Relaxed point defects in AgZnSeBr (Pca21)

Each is one defect in a periodic cell, named by the atoms that it adds and removes. Nearby atoms may have rearranged, and its site needn't be the most stable one. Unless it was free, the lattice is the bulk crystal's, which may come from another functional.

One Br vacancy (Ag12Br11Se12Zn12, charge +1), relaxed in r2SCAN+rVV10:
47
Lattice="-7.1724 0 6.713 0 -8.4705 6.713 7.1724 8.4705 6.713" pbc="T T T"
Se 0.706 0.887 2.242
Zn -0.695 -0.808 3.199
Se -0.726 -0.844 5.629
Se -4.299 0.875 5.601
Se 2.892 0.895 5.618
Ag 0.705 -2.915 5.853
Br -0.331 3.143 5.942
Br -0.394 -5.369 6.04
Br 3.202 5.343 6.081
Zn 0.67 0.878 6.542
Zn -2.952 -0.859 6.559
Ag 4.203 2.822 6.658
Se -2.88 -0.962 8.984
Se 4.271 -0.841 8.989
Se 0.761 0.948 8.952
Se 4.262 7.557 9
Br -3.233 3.011 9.288
Br 0.334 5.389 9.332
Br -3.277 -5.312 9.357
Br -6.813 -3.089 9.352
Br 3.97 3.134 9.365
Zn -4.285 0.755 9.932
Zn -0.847 -0.365 10.027
Zn 2.954 0.901 9.976
Ag -0.605 2.853 9.973
Ag 2.947 5.611 10.012
Ag -4.232 -2.811 10.14
Ag -0.912 -6.086 10.158
Ag 3.719 -2.983 10.195
Se -0.698 -0.871 12.335
Se 2.882 0.892 12.367
Br -0.367 3.111 12.681
Br 3.193 5.378 12.728
Br -3.858 -3.142 12.822
Zn -6.513 -7.627 13.251
Ag -2.931 -5.699 13.274
Ag 0.583 -2.82 13.347
Zn -2.916 -0.823 13.291
Zn 4.252 -0.834 13.307
Zn 0.665 0.872 13.304
Ag 4.124 2.885 13.341
Ag 0.563 5.62 13.334
Se 0.689 0.908 15.705
Zn -0.676 -0.818 16.643
Zn 2.91 0.847 16.613
Ag -0.591 2.847 16.725
Se -0.718 -0.892 19.053

One Br vacancy (Ag12Br11Se12Zn12, charge -1), relaxed in r2SCAN+rVV10:
47
Lattice="-7.1724 0 6.713 0 -8.4705 6.713 7.1724 8.4705 6.713" pbc="T T T"
Se 0.664 1.163 2.405
Zn -0.6 -0.713 3.273
Se 2.936 0.831 5.637
Se -0.633 -1.025 5.697
Se -4.268 0.893 5.667
Br -0.343 3.028 5.814
Br 3.213 5.427 5.832
Br -0.308 -5.3 5.985
Ag 4.093 2.931 6.522
Zn -2.877 -0.849 6.614
Zn 0.699 0.802 6.594
Ag 0.368 -2.745 7.485
Se 4.184 -1.099 9.045
Se -2.777 -0.932 9.029
Se 0.652 0.785 9.03
Se 4.332 7.571 9.024
Br -6.776 -3.021 9.331
Br 4.004 3.049 9.307
Br -3.291 3.181 9.349
Br -2.946 -5.393 9.397
Br 0.382 5.319 9.371
Ag -0.148 -4.392 9.645
Ag 2.056 -2.744 9.647
Zn -0.372 -1.442 9.729
Zn -4.216 0.836 9.902
Zn 2.916 0.791 9.887
Ag -0.7 2.742 9.937
Ag -4.114 -2.915 9.964
Ag 3.029 5.574 9.963
Se -0.707 -1.001 12.241
Se 2.91 0.9 12.333
Br -4.174 -3.105 12.727
Br -0.373 3.031 12.688
Br 3.207 5.352 12.709
Zn 0.665 0.724 13.235
Ag -2.971 -5.548 13.313
Ag 0.576 -2.937 13.312
Zn -2.906 -0.963 13.306
Zn 4.265 -0.851 13.303
Ag 0.542 5.568 13.286
Zn -6.481 -7.553 13.42
Ag 4.232 2.836 13.364
Se 0.694 0.819 15.683
Zn -0.724 -0.915 16.668
Zn 2.939 0.842 16.663
Ag -0.482 2.87 16.681
Se -0.664 -0.832 19.1

One Se vacancy (Ag12Br12Se11Zn12, charge +2), relaxed in r2SCAN+rVV10:
47
Lattice="-7.1724 0 6.713 0 -8.4705 6.713 7.1724 8.4705 6.713" pbc="T T T"
Zn -1.014 -1.476 3.445
Se -4.221 0.965 5.591
Se -0.725 -0.867 5.685
Se 2.961 0.948 5.681
Br 3.276 5.296 6.023
Br -0.368 -5.324 6.128
Br -0.2 3.162 6.127
Zn 0.717 0.853 6.541
Zn -2.981 -0.845 6.586
Ag 0.579 -2.76 6.771
Ag 4.26 2.842 6.82
Se 0.719 0.844 8.945
Se 4.321 7.617 8.89
Se 4.261 -0.96 8.996
Se -2.897 -0.934 8.999
Br -3.435 -5.401 9.069
Br -3.208 3.155 9.212
Br -6.717 -3.191 9.355
Br 0.356 -3.2 9.418
Br 0.417 5.291 9.357
Br 4.025 3.107 9.483
Zn -0.601 -0.911 9.89
Zn 2.934 0.821 9.9
Ag -0.575 2.791 9.947
Ag 3.021 5.661 9.916
Ag -4.039 -2.921 10.112
Ag 2.962 -2.858 10.079
Zn -3.575 0.989 10.148
Ag -1.558 -4.661 10.7
Se -0.708 -0.911 12.312
Se 2.85 0.825 12.308
Zn -6.573 -7.496 12.479
Br -0.355 3.067 12.659
Br 3.213 5.423 12.661
Br -4.019 -3.077 12.779
Ag 4.11 2.882 13.042
Ag -2.869 -5.518 13.156
Zn 4.24 -0.9 13.171
Zn -2.883 -0.846 13.315
Zn 0.638 0.835 13.269
Ag 0.598 5.531 13.33
Ag 0.715 -2.7 13.403
Se 0.671 0.781 15.7
Zn -0.693 -1.003 16.601
Zn 2.911 0.803 16.602
Ag -0.523 2.712 16.81
Se -0.678 -0.978 19.04

One Se vacancy (Ag12Br12Se11Zn12, charge -2), relaxed in r2SCAN+rVV10:
47
Lattice="-7.1724 0 6.713 0 -8.4705 6.713 7.1724 8.4705 6.713" pbc="T T T"
Zn 0.478 0.46 0.59
Zn -0.589 -0.414 2.691
Se -0.75 -0.712 5.347
Se 2.954 0.913 5.61
Br -0.454 3.049 5.744
Se -4.596 0.803 5.821
Br 3.074 5.319 5.94
Br -0.391 -5.411 6.203
Br -3.898 -3.105 6.195
Zn 0.69 0.879 6.449
Ag 0.355 -2.739 6.466
Zn -2.832 -0.65 6.585
Ag 4.147 2.876 6.699
Se 0.72 0.818 8.905
Se 4.212 -1.043 9.03
Se -2.982 -0.636 9.014
Se 4.149 7.583 9.044
Br 0.111 -3.146 9.245
Br -2.679 3.392 9.197
Ag 0.525 -6.409 9.374
Br -6.721 -3.034 9.409
Br 4.018 3.036 9.434
Br 0.541 5.483 9.352
Br -3.1 -5.492 9.529
Ag 2.731 -3.061 9.832
Zn -4.331 1.41 9.816
Ag -3.975 -2.869 9.851
Zn -0.748 -0.854 9.894
Zn 2.901 0.757 9.925
Ag -0.186 2.89 10.057
Ag 3.165 5.539 10.218
Se -0.733 -0.897 12.348
Se 2.826 0.9 12.357
Br -4.085 -3.102 12.671
Br -0.352 3.148 12.764
Ag -3.065 -5.726 13.241
Ag 0.389 -2.997 13.299
Zn -2.973 -0.866 13.318
Zn 4.089 -0.926 13.333
Zn 0.614 0.843 13.328
Ag 0.614 5.738 13.417
Ag 4.162 2.762 13.513
Se 0.584 0.926 15.752
Zn -0.748 -0.862 16.693
Zn 2.779 0.838 16.799
Ag -0.446 2.972 16.919
Se -0.854 -0.917 19.091

One Se vacancy (Ag12Br12Se11Zn12, charge +1, atomic moments summing to 0.6 μB), loosely relaxed in r2SCAN+rVV10:
47
Lattice="-7.1724 0 6.713 0 -8.4705 6.713 7.1724 8.4705 6.713" pbc="T T T"
Zn -1.014 -1.558 3.392
Se -0.786 -0.836 5.597
Se -4.276 0.98 5.603
Se 3.01 0.99 5.647
Br 3.148 5.325 6.01
Br -0.413 -5.321 6.144
Br -0.253 2.907 6.179
Zn -3.005 -0.815 6.563
Zn 0.804 0.71 6.555
Ag 0.376 -2.694 6.837
Ag 4.262 2.93 6.77
Se 4.297 7.566 8.89
Se -2.89 -0.969 8.971
Se 4.355 -0.927 8.992
Se 0.775 0.741 8.971
Br -3.13 -5.45 9.204
Br -3.207 3.184 9.172
Br -6.682 -3.258 9.337
Br 0.414 5.25 9.269
Br 0.424 -3.271 9.421
Br 4.088 3.08 9.461
Ag -0.593 2.716 9.845
Zn -0.598 -1.001 9.873
Zn 2.988 0.805 9.92
Ag 2.998 5.591 9.882
Ag 3.013 -2.816 10.036
Ag -4.04 -2.967 10.146
Zn -3.437 0.995 10.129
Ag -1.598 -3.908 11.142
Se -0.699 -0.84 12.303
Se 2.899 0.848 12.317
Zn -6.629 -7.494 12.405
Br -0.343 3.068 12.597
Br 3.217 5.418 12.63
Br -4.227 -2.938 12.875
Ag -3.006 -5.379 13.051
Ag 0.4 -2.952 13.182
Zn 4.226 -0.93 13.177
Ag 4.053 2.889 13.244
Zn -2.888 -0.82 13.305
Zn 0.689 0.872 13.268
Ag 0.62 5.512 13.311
Se 0.757 0.786 15.697
Zn -0.596 -1.024 16.585
Zn 3.014 0.875 16.607
Ag -0.489 2.612 16.909
Se -0.693 -1.02 19.027

One Se vacancy (Ag12Br12Se11Zn12, charge -1, atomic moments summing to 0.6 μB), relaxed in r2SCAN+rVV10:
47
Lattice="-7.1724 0 6.713 0 -8.4705 6.713 7.1724 8.4705 6.713" pbc="T T T"
Ag 0.518 1.822 2.742
Zn -0.605 -0.53 2.844
Se -0.741 -0.749 5.421
Se 2.937 0.908 5.643
Br -0.385 3.029 5.685
Se -4.533 0.845 5.814
Br 3.097 5.368 5.965
Br -3.893 -3.096 6.11
Br -0.374 -5.42 6.17
Ag 0.386 -2.761 6.53
Zn 0.674 0.868 6.508
Zn -2.874 -0.715 6.571
Ag 4.15 2.91 6.65
Zn 0.484 -7.834 7.178
Se 0.69 0.852 8.942
Se 4.255 -0.947 9.036
Se -2.955 -0.776 9.005
Se 4.18 7.605 9.051
Br -2.995 3.271 9.221
Br 0.194 -3.182 9.274
Br -6.744 -2.948 9.351
Br 4.01 3.089 9.392
Br 0.421 5.462 9.363
Br -3.071 -5.47 9.517
Ag -4.013 -2.936 9.913
Ag 2.783 -2.889 9.906
Zn -0.705 -0.895 9.897
Zn 2.901 0.83 9.927
Zn -4.255 1.114 9.896
Ag -0.432 2.894 9.97
Ag 3.057 5.565 10.113
Ag 6.681 3.004 10.153
Se -0.704 -0.893 12.345
Se 2.849 0.939 12.358
Br -4.062 -3.085 12.706
Br -0.371 3.127 12.711
Ag -2.986 -5.672 13.158
Ag 0.405 -2.999 13.303
Zn -2.925 -0.874 13.314
Zn 4.114 -0.864 13.342
Zn 0.638 0.858 13.33
Ag 0.633 5.665 13.32
Ag 4.163 2.815 13.512
Se 0.616 0.965 15.757
Zn -0.707 -0.801 16.74
Zn 2.814 0.879 16.788
Se -0.806 -0.884 19.159

One Se vacancy (Ag12Br12Se11Zn12, charge -3, atomic moments summing to 0.5 μB), loosely relaxed in r2SCAN+rVV10:
47
Lattice="-7.1724 0 6.713 0 -8.4705 6.713 7.1724 8.4705 6.713" pbc="T T T"
Zn -0.574 -0.268 2.781
Se -0.77 -0.756 5.418
Se 2.94 0.884 5.614
Br -0.418 3.036 5.733
Se -4.581 0.82 5.78
Br 3.111 5.317 5.921
Br -0.438 -5.368 6.079
Br -3.94 -3.104 6.193
Ag 0.343 -2.778 6.53
Zn 0.68 0.847 6.464
Zn -2.86 -0.644 6.614
Ag 4.15 2.858 6.662
Zn 0.45 -7.761 7.329
Se 0.71 0.774 8.929
Se -3.042 -0.648 9.04
Se 4.176 7.541 9.034
Se 4.208 -1.086 9.056
Br -2.602 3.38 9.175
Br 0.062 -3.167 9.315
Br 0.548 5.483 9.338
Br -6.736 -2.997 9.406
Br 3.981 3.008 9.412
Ag 0.543 -6.319 9.454
Br -3.108 -5.485 9.472
Ag 2.711 -3.154 9.777
Zn -4.337 1.43 9.8
Ag -4.012 -2.902 9.859
Zn -0.817 -0.859 9.91
Zn 2.904 0.728 9.932
Ag -0.11 2.898 10.062
Ag 3.177 5.515 10.212
Se -0.751 -0.909 12.365
Se 2.825 0.866 12.359
Br -4.08 -3.132 12.688
Br -0.344 3.144 12.768
Ag -3.028 -5.746 13.214
Ag 0.427 -3.004 13.275
Zn -2.997 -0.894 13.342
Zn 4.153 -0.924 13.339
Zn 0.612 0.829 13.327
Ag 0.591 5.764 13.428
Ag 4.136 2.79 13.455
Se 0.603 0.898 15.743
Zn -0.74 -0.868 16.724
Zn 2.828 0.802 16.779
Ag -0.448 2.991 16.794
Se -0.796 -0.833 19.121

One Ag vacancy (Ag11Br12Se12Zn12, charge -1), relaxed in r2SCAN+rVV10:
47
Lattice="-7.1724 0 6.713 0 -8.4705 6.713 7.1724 8.4705 6.713" pbc="T T T"
Se 0.702 0.894 2.272
Zn -0.673 -0.834 3.227
Se -0.694 -0.884 5.64
Se -4.28 0.91 5.618
Se 2.901 0.873 5.634
Br -0.37 -5.363 5.959
Br -0.281 3.169 6.022
Br 3.091 5.409 6.013
Ag 0.593 -2.842 6.644
Zn -2.917 -0.832 6.576
Zn 0.648 0.913 6.561
Ag 4.102 2.944 6.556
Se -2.873 -0.89 8.994
Se 4.287 -0.884 8.973
Se 0.695 0.861 8.992
Se 4.293 7.569 8.987
Br -3.19 -5.367 9.331
Br -6.794 -3.09 9.348
Br 0.365 -3.09 9.329
Br -3.21 3.105 9.313
Br 3.962 3.124 9.339
Br 0.344 5.374 9.276
Zn 2.93 0.848 9.925
Zn -4.239 0.854 9.931
Ag 2.907 5.639 9.943
Ag -0.54 -5.608 10.048
Ag -4.161 -2.852 10.007
Ag 2.992 -2.831 10.032
Ag -0.536 2.882 9.958
Zn -0.686 -0.816 10.058
Se 2.89 0.892 12.341
Se -0.585 -1.149 12.42
Br -3.964 -3.103 12.716
Br -0.369 3.038 12.716
Br 3.198 5.386 12.704
Zn 0.642 0.718 13.246
Zn -6.502 -7.608 13.282
Ag -2.896 -5.618 13.273
Zn 4.213 -0.91 13.265
Zn -2.799 -0.818 13.251
Ag 4.159 2.868 13.312
Ag 0.533 5.591 13.307
Se 0.699 0.862 15.681
Zn -0.652 -0.913 16.627
Zn 2.917 0.841 16.618
Ag -0.581 2.832 16.649
Se -0.711 -0.866 19.06

One Zn vacancy (Ag12Br12Se12Zn11, charge -2), relaxed in r2SCAN+rVV10:
47
Lattice="-7.1724 0 6.713 0 -8.4705 6.713 7.1724 8.4705 6.713" pbc="T T T"
Se 0.739 0.831 2.276
Zn -0.688 -0.825 3.351
Se -4.291 0.867 5.643
Se -0.627 -0.648 5.693
Se 2.66 0.847 5.663
Br -0.34 -5.348 5.997
Br -0.359 3.151 6.004
Br 3.198 5.359 6.001
Zn -2.801 -0.845 6.545
Ag 4.126 2.706 6.511
Ag 0.49 -2.707 6.615
Se 0.73 0.842 8.74
Se -2.859 -0.916 8.984
Se 4.291 -0.875 8.979
Se 4.297 7.568 8.993
Br -3.165 -5.38 9.344
Br -3.154 3.086 9.333
Br 3.977 3.091 9.306
Br -6.778 -3.098 9.37
Br 0.367 -3.092 9.364
Br 0.357 5.364 9.384
Ag 3.001 -2.878 9.935
Zn -0.613 -0.696 9.915
Zn 2.778 0.797 9.901
Zn -4.19 0.802 10.036
Ag -0.492 2.663 9.964
Ag 3.001 5.584 9.962
Ag -0.454 -5.669 10.078
Ag -4.137 -2.839 10.068
Se -0.719 -0.84 12.347
Se 2.893 0.898 12.335
Br -0.38 3.121 12.7
Br 3.179 5.364 12.709
Br -4.006 -3.109 12.766
Zn -2.975 -0.704 13.239
Zn -6.499 -7.624 13.318
Ag -2.922 -5.635 13.265
Ag 0.471 -2.885 13.292
Zn 4.225 -0.87 13.291
Zn 0.674 0.86 13.292
Ag 4.188 2.868 13.318
Ag 0.556 5.642 13.368
Se 0.715 0.887 15.713
Zn -0.68 -0.856 16.645
Zn 2.943 0.843 16.662
Ag -0.589 2.855 16.688
Se -0.72 -0.868 19.064

One Zn vacancy (Ag12Br12Se12Zn11, charge -1, atomic moments summing to 0.7 μB), loosely relaxed in r2SCAN+rVV10:
47
Lattice="-7.1724 0 6.713 0 -8.4705 6.713 7.1724 8.4705 6.713" pbc="T T T"
Se 0.686 0.852 2.251
Zn -0.691 -0.835 3.336
Se -4.233 0.915 5.642
Se -0.524 -0.621 5.682
Se 2.711 0.778 5.653
Br -0.316 -5.345 6.007
Br -0.236 3.119 6.048
Br 3.142 5.4 6.031
Ag 4.013 2.781 6.51
Ag 0.482 -2.732 6.633
Zn -2.746 -0.763 6.565
Se 0.735 0.829 8.7
Se -2.889 -0.894 8.995
Se 4.255 -0.908 9.028
Se 4.29 7.546 9.014
Br -3.129 -5.398 9.334
Br 3.952 3.06 9.297
Br 0.334 5.383 9.335
Br -6.756 -3.081 9.373
Br 0.334 -3.087 9.373
Br -3.152 3.048 9.39
Zn -0.615 -0.71 9.866
Zn 2.742 0.794 9.916
Ag -0.428 2.709 9.899
Ag -4.108 -2.887 10.05
Ag 2.974 -2.936 9.961
Zn -4.293 0.822 9.961
Ag 2.968 5.555 9.96
Ag -0.451 -5.661 10.144
Se -0.795 -0.771 12.317
Se 2.874 0.905 12.353
Br -0.482 3.11 12.676
Br 3.263 5.432 12.705
Br -4.014 -3.171 12.775
Ag 0.399 -2.843 13.221
Zn -6.454 -7.629 13.279
Ag -2.792 -5.646 13.301
Zn -3.015 -0.884 13.322
Zn 4.258 -0.84 13.305
Zn 0.657 0.877 13.307
Ag 4.189 2.903 13.289
Ag 0.607 5.599 13.351
Se 0.704 0.906 15.729
Zn -0.688 -0.84 16.653
Zn 2.945 0.842 16.652
Ag -0.602 2.889 16.703
Se -0.689 -0.884 19.074

One interstitial Br atom (Ag12Br13Se12Zn12, charge +1), loosely relaxed in r2SCAN+rVV10:
49
Lattice="-7.1724 0 6.713 0 -8.4705 6.713 7.1724 8.4705 6.713" pbc="T T T"
Se 0.829 0.609 2.203
Zn -0.695 -0.912 3.257
Se -4.255 0.921 5.607
Se -0.673 -0.912 5.667
Se 2.9 0.938 5.752
Br -0.356 3.11 5.88
Br -0.413 -5.449 5.986
Br 3.231 5.363 6.067
Ag 0.738 -2.977 6.211
Zn -2.932 -0.84 6.506
Zn 0.627 0.887 6.572
Ag 4.241 2.887 6.706
Br 1.162 -4.036 9.039
Br -1.013 -2.584 9.006
Se -2.999 -0.85 8.978
Se 4.293 -0.824 9.041
Se 0.741 1.07 8.972
Se 4.29 7.566 9.007
Br -3.081 2.97 9.338
Br 0.369 5.449 9.25
Br -3.16 -5.357 9.415
Br -6.888 -3.198 9.39
Br 3.936 3.17 9.403
Ag -0.626 -6.052 9.967
Ag -4.341 -2.834 9.983
Zn 2.946 0.919 9.982
Ag 2.941 5.66 10.047
Ag 3.312 -2.882 10.116
Zn -0.752 -0.328 10.102
Zn -4.33 0.984 10.11
Ag -0.476 3.005 10.084
Se -0.69 -0.796 12.406
Se 2.9 0.905 12.377
Br -3.775 -3.074 12.652
Br -0.333 3.148 12.763
Br 3.225 5.377 12.761
Zn -6.478 -7.653 13.213
Ag 0.59 -2.851 13.207
Ag -2.957 -5.607 13.308
Zn 4.266 -0.832 13.309
Zn 0.705 0.916 13.347
Zn -2.895 -0.81 13.361
Ag 4.134 2.867 13.416
Ag 0.61 5.653 13.406
Se 0.735 0.905 15.733
Zn 2.956 0.868 16.625
Zn -0.646 -0.814 16.664
Ag -0.662 2.757 16.711
Se -0.701 -0.921 19.064

One interstitial Br atom (Ag12Br13Se12Zn12, charge -1), loosely relaxed in r2SCAN+rVV10:
49
Lattice="-7.1724 0 6.713 0 -8.4705 6.713 7.1724 8.4705 6.713" pbc="T T T"
Se 0.697 0.783 2.263
Zn -0.664 -0.915 3.215
Se -0.676 -0.944 5.634
Se -4.273 0.892 5.642
Br -0.59 -5.555 5.653
Se 2.807 0.955 5.678
Br 3.141 5.393 5.971
Br -0.473 3.018 6.177
Ag 0.77 -2.814 6.403
Ag 4.289 2.933 6.382
Zn -2.888 -0.814 6.567
Zn 0.621 0.827 6.629
Br 1.753 -4.617 7.879
Se 4.259 -1.042 9.042
Se -2.92 -0.852 8.963
Se 0.726 0.69 9.02
Se 4.292 7.534 8.988
Br 3.806 3.032 9.187
Br 0.403 5.357 9.241
Br -3.186 -5.422 9.343
Br -6.912 -3.222 9.404
Ag -4.285 -2.901 9.611
Ag 2.79 -3.011 9.812
Br -2.796 2.957 9.762
Zn 2.937 0.726 9.941
Ag 3.001 5.55 9.94
Zn -4.241 0.896 9.959
Ag -0.541 -5.759 10.097
Zn -0.811 -0.784 10.104
Ag -0.139 2.818 10.072
Br -0.001 -3.09 10.189
Br -3.562 -2.9 12.24
Se 2.945 0.867 12.338
Se -0.771 -0.55 12.499
Br 3.26 5.378 12.67
Br -0.213 3.24 12.795
Ag 0.447 -2.748 13.142
Zn -6.543 -7.563 13.248
Zn 4.271 -0.912 13.277
Zn 0.786 0.98 13.349
Ag -3.128 -5.482 13.415
Zn -2.994 -0.751 13.36
Ag 4.111 2.873 13.373
Ag 0.721 5.747 13.477
Se 0.752 0.798 15.732
Ag -0.797 2.665 16.414
Zn -0.669 -0.929 16.636
Zn 2.954 0.81 16.679
Se -0.675 -0.939 19.058

One interstitial Se atom (Ag12Br12Se13Zn12, charge -2), loosely relaxed in r2SCAN+rVV10:
49
Lattice="-7.1724 0 6.713 0 -8.4705 6.713 7.1724 8.4705 6.713" pbc="T T T"
Se 0.863 0.797 2.338
Zn -0.674 -0.801 3.194
Se -0.736 -0.866 5.596
Se -4.317 0.882 5.602
Br 0.418 2.87 5.669
Se 3.076 0.25 5.908
Br -0.466 -5.452 6.038
Br -3.929 -3.065 6.118
Br 3.188 5.444 6.066
Ag 4.057 2.622 6.44
Zn -2.879 -0.727 6.604
Zn 0.838 0.644 6.635
Ag 0.263 -2.88 6.792
Se -2.735 -0.918 8.986
Se 0.647 1.004 9.021
Se 4.303 7.757 8.958
Br -7.024 -3.076 9.137
Se 4.332 -0.649 9.169
Br 3.911 3.231 9.208
Ag -0.765 3.127 9.287
Br -3.063 -5.283 9.446
Br 0.558 -3.043 9.424
Ag 3.351 -3.014 9.65
Ag -4.396 -2.73 9.595
Br 0.696 5.664 9.737
Ag -0.423 -5.609 9.846
Zn 2.871 1.038 9.961
Ag 6.476 2.931 10.034
Zn -0.549 -0.805 10.055
Ag 3.346 5.724 10.133
Zn -4.2 0.523 10.234
Br -3.373 2.829 10.255
Br -4.698 -3.32 12.123
Se -0.548 -0.934 12.424
Se 2.859 1.002 12.38
Br -0.419 3.078 12.526
Ag -3.104 -5.573 13.14
Ag 0.523 5.527 13.068
Zn 4.162 -0.833 13.242
Zn 0.612 0.951 13.282
Zn -6.471 -7.622 13.386
Zn -2.719 -1.551 13.521
Ag 4.106 2.884 13.488
Ag 0.515 -3.073 13.599
Se -2.043 -3.749 14.356
Se 0.698 1.07 15.712
Zn 2.911 0.978 16.61
Zn -0.616 -0.672 16.762
Se -0.728 -0.804 19.171

One interstitial Se atom (Ag12Br12Se13Zn12, charge -1, atomic moments summing to 0.8 μB), loosely relaxed in r2SCAN+rVV10:
49
Lattice="-7.1724 0 6.713 0 -8.4705 6.713 7.1724 8.4705 6.713" pbc="T T T"
Se 0.812 0.821 2.312
Zn -0.681 -0.803 3.197
Se -0.728 -0.849 5.602
Se -4.306 0.914 5.623
Br 0.274 2.923 5.689
Se 3.063 0.411 5.863
Br -0.441 -5.434 6.034
Br 3.171 5.467 6.015
Br -3.939 -3.06 6.132
Ag 4.062 2.746 6.423
Zn -2.883 -0.736 6.602
Zn 0.822 0.679 6.64
Ag 0.261 -2.876 6.773
Se -2.738 -0.902 8.99
Se 0.643 0.967 9.035
Se 4.291 7.722 8.973
Se 4.312 -0.701 9.102
Br -6.989 -3.078 9.169
Br 3.92 3.17 9.21
Br -3.114 -5.285 9.435
Br 0.609 -3.042 9.412
Ag -0.722 3.099 9.41
Ag -4.375 -2.74 9.608
Br 0.752 5.644 9.681
Ag -0.467 -5.577 9.808
Ag 3.514 -3.026 9.757
Zn -0.547 -0.869 10.048
Zn 2.861 0.995 9.976
Ag 6.496 2.934 10.035
Zn -4.265 0.504 10.181
Br -3.453 2.89 10.189
Ag 3.4 5.663 10.159
Br -4.553 -3.15 12.229
Se -0.587 -0.998 12.437
Se 2.851 0.977 12.382
Br -0.415 3.032 12.502
Ag 0.508 5.491 13.087
Ag -3.126 -5.548 13.226
Zn -6.492 -7.644 13.348
Zn 4.188 -0.816 13.268
Zn 0.609 0.899 13.3
Zn -2.817 -1.503 13.421
Ag 4.112 2.883 13.455
Ag 0.522 -3.097 13.559
Se -1.959 -3.753 14.438
Se 0.687 1.046 15.717
Zn 2.908 0.955 16.626
Zn -0.616 -0.723 16.72
Se -0.731 -0.844 19.129

One interstitial Ag atom (Ag13Br12Se12Zn12, charge +1), relaxed in r2SCAN+rVV10:
49
Lattice="-7.1724 0 6.713 0 -8.4705 6.713 7.1724 8.4705 6.713" pbc="T T T"
Se 0.741 0.78 2.238
Zn -0.747 -0.89 3.245
Se -0.709 -0.872 5.644
Se -4.278 0.896 5.62
Se 2.881 0.91 5.64
Br -0.373 -5.388 5.92
Br -0.393 3.1 5.94
Br 3.186 5.357 6.022
Zn -2.924 -0.848 6.58
Zn 0.654 0.879 6.562
Ag 4.179 2.866 6.63
Ag 0.586 -2.814 6.653
Ag 1.619 -5.196 7.935
Se -2.873 -0.936 8.99
Se 4.287 -0.894 8.996
Se 0.727 0.898 8.963
Se 4.256 7.567 8.977
Br 3.946 3.123 9.348
Br 0.365 5.391 9.33
Br -3.158 -5.365 9.352
Br -6.803 -3.079 9.374
Br 0.35 -3.064 9.425
Br -3.151 3.092 9.392
Ag -0.535 -5.711 9.943
Zn 2.943 0.858 9.927
Ag -4.182 -2.891 9.977
Ag 3.012 -2.828 10.044
Zn -0.699 -0.721 9.965
Zn -4.214 0.763 9.971
Ag -0.427 2.883 10.016
Ag 2.977 5.615 10.007
Se 2.896 0.898 12.334
Se -0.698 -0.873 12.356
Br -3.959 -3.079 12.716
Br -0.368 3.098 12.715
Br 3.212 5.381 12.725
Zn -6.508 -7.737 13.217
Ag -3.002 -5.603 13.316
Ag 0.559 -2.859 13.329
Zn 4.228 -0.857 13.277
Zn -2.898 -0.79 13.311
Zn 0.689 0.855 13.291
Ag 4.142 2.868 13.339
Ag 0.585 5.599 13.357
Se 0.72 0.885 15.701
Zn -0.662 -0.841 16.634
Zn 2.943 0.868 16.62
Ag -0.6 2.862 16.564
Se -0.734 -0.954 19.04

One interstitial Zn atom (Ag12Br12Se12Zn13, charge +2), relaxed in r2SCAN+rVV10:
49
Lattice="-7.1724 0 6.713 0 -8.4705 6.713 7.1724 8.4705 6.713" pbc="T T T"
Se 0.707 0.901 2.239
Zn -0.71 -0.827 3.151
Se 2.895 1.032 5.534
Se -0.749 -0.881 5.568
Se -4.33 0.894 5.608
Br -0.395 -5.348 5.974
Br 3.171 5.419 5.95
Br -0.479 3.206 6.072
Zn 0.633 0.902 6.23
Zn -2.959 -0.833 6.507
Ag 0.481 -2.836 6.648
Ag 4.129 2.956 6.61
Zn -0.596 3.027 8.577
Se 0.689 0.862 8.792
Se -2.904 -0.923 8.916
Se 4.223 -0.86 8.952
Se 4.241 7.587 8.956
Br -2.96 3.102 9.279
Br 3.94 3.146 9.331
Br 0.296 5.22 9.314
Br -3.314 -5.301 9.372
Br -6.884 -3.08 9.374
Br 0.4 -3.064 9.393
Ag -0.698 -5.56 9.504
Ag -4.3 -2.788 9.941
Zn -0.73 -0.872 9.872
Zn -4.246 0.785 9.862
Zn 2.97 0.939 9.911
Ag 3.049 -2.887 9.957
Ag 2.969 5.629 9.964
Ag 0.267 2.061 10.959
Se -0.777 -0.756 12.291
Se 2.864 0.961 12.332
Br -4.047 -2.941 12.665
Br 3.202 5.386 12.656
Br -0.385 3.266 13.067
Zn -6.551 -7.612 13.242
Ag -3.368 -5.438 13.21
Ag 0.641 -2.6 13.303
Zn 4.226 -0.816 13.273
Zn -2.99 -0.732 13.261
Zn 0.711 0.774 13.412
Ag 4.16 2.908 13.371
Ag 0.685 5.802 13.426
Se 0.698 0.844 15.767
Zn 2.944 0.861 16.641
Zn -0.79 -0.758 16.677
Ag -0.579 2.853 16.683
Se -0.747 -0.891 19.046
